Relaxed structures: I41/a BaWO4(001) on Fd-3m Ge(100)

1 cell of BaWO4(001) on 2 of Ge(100), with [010] along [001]; the film is strained by +0.9% and +0.9% in the plane and −1.9% along its normal. The learned potential PET-MAD placed the film on the substrate, for up to three pairs of terminations. DFT then relaxed up to 6 Å on each side of the interface, with the rest of the substrate held and the rest of the film rigid, and the same atoms of each slab alone.

The interface (6 Ba, 32 Ge, 4 H, 24 O and 6 W atoms), relaxed in r2SCAN+rVV10:
72
Lattice="4.0008 4.0008 0 -4.0008 4.0008 0 0 0 56" pbc="T T F"
H -1.188 2.007 7.363
H 1.194 2.016 7.358
H -1.188 6.008 7.363
H 1.194 6.016 7.358
Ge 0.005 2.009 8.303
Ge 0.005 6.01 8.303
Ge 0.003 0.008 9.68
Ge 0.003 4.009 9.68
Ge -1.997 4.005 11.089
Ge 2.004 4.005 11.089
Ge -2 2.005 12.51
Ge 2.001 2.005 12.51
Ge 0 2 13.927
Ge 0 6.001 13.927
Ge 0 0 15.341
Ge 0 4.001 15.341
Ge -2 4.001 16.756
Ge 2 4.001 16.756
Ge -2 2 18.171
Ge 2 2 18.171
Ge 0 2 19.585
Ge 0 6.001 19.585
Ge 0 0 20.999
Ge 0 4.001 20.999
Ge -2 4.001 22.414
Ge 2 4.001 22.414
Ge -2 2 23.828
Ge 2 2 23.828
Ge -0.001 1.996 25.187
Ge 0.003 5.998 25.302
Ge 0.001 0.079 26.666
Ge 0.005 3.91 26.664
Ge 2.017 3.875 28.117
Ge -1.986 4.073 28.102
Ge 1.151 5.978 29.137
Ge -1.331 5.951 29.593
O 1.501 6.03 31.116
O 0.354 0.732 31.417
Ba 0.931 3.297 32.138
W -3.098 3.316 32.272
O -1.64 3.725 33.222
O -0.499 6.771 33.238
O 0.378 1.651 34.328
O 1.543 4.905 34.283
W -1.052 1.269 35.322
Ba -1.055 5.26 35.333
O -1.4 2.709 36.321
O 3.273 3.822 36.319
O 1.273 1.822 37.405
O 0.598 4.709 37.407
Ba -3.066 3.266 38.403
W 0.934 3.264 38.405
O -0.513 2.928 39.403
O 2.379 3.599 39.404
O -2.513 4.932 40.486
O 0.379 5.602 40.484
Ba -1.066 1.264 41.486
W -1.066 5.266 41.483
O 2.6 2.709 42.484
O -0.728 3.822 42.482
O 0.598 0.708 43.57
O 1.273 5.822 43.568
W -3.068 3.264 44.565
Ba 0.935 3.266 44.568
O -1.623 3.615 45.555
O -0.513 6.91 45.554
O 0.448 1.591 46.647
O 1.417 4.933 46.654
W -1.066 1.26 47.577
Ba -1.067 5.261 47.67
O -1.333 2.686 48.584
O 3.213 3.833 48.579

The strained slab of I41/a BaWO4(001) alone (6 Ba, 24 O and 6 W atoms), relaxed in r2SCAN+rVV10:
36
Lattice="4.0008 4.0008 0 -4.0008 4.0008 0 0 0 30.72" pbc="T T F"
O -3.301 4.663 6.734
O 1.244 5.829 6.735
Ba 0.991 3.246 7.642
W -3.018 3.249 7.75
O -1.496 3.576 8.668
O -0.527 6.928 8.691
O 0.435 1.595 9.744
O 1.544 4.9 9.741
W -1.01 1.241 10.737
Ba -1.011 5.24 10.747
O -1.348 2.683 11.737
O 3.325 3.796 11.735
O 1.326 1.796 12.821
O 0.651 4.683 12.823
Ba -3.013 3.24 13.819
W 0.986 3.238 13.821
O -0.46 2.902 14.818
O 2.431 3.573 14.819
O -2.46 4.906 15.902
O 0.432 5.577 15.9
Ba -1.013 1.238 16.901
W -1.013 5.24 16.899
O 2.653 2.683 17.9
O -0.675 3.796 17.897
O 0.651 0.683 18.985
O 1.326 5.797 18.983
W -3.015 3.238 19.981
Ba 0.988 3.24 19.984
O -1.57 3.589 20.971
O -0.46 6.884 20.97
O 0.501 1.565 22.063
O 1.47 4.907 22.07
W -1.013 1.234 22.993
Ba -1.015 5.235 23.085
O -1.281 2.66 24
O 3.266 3.807 23.995
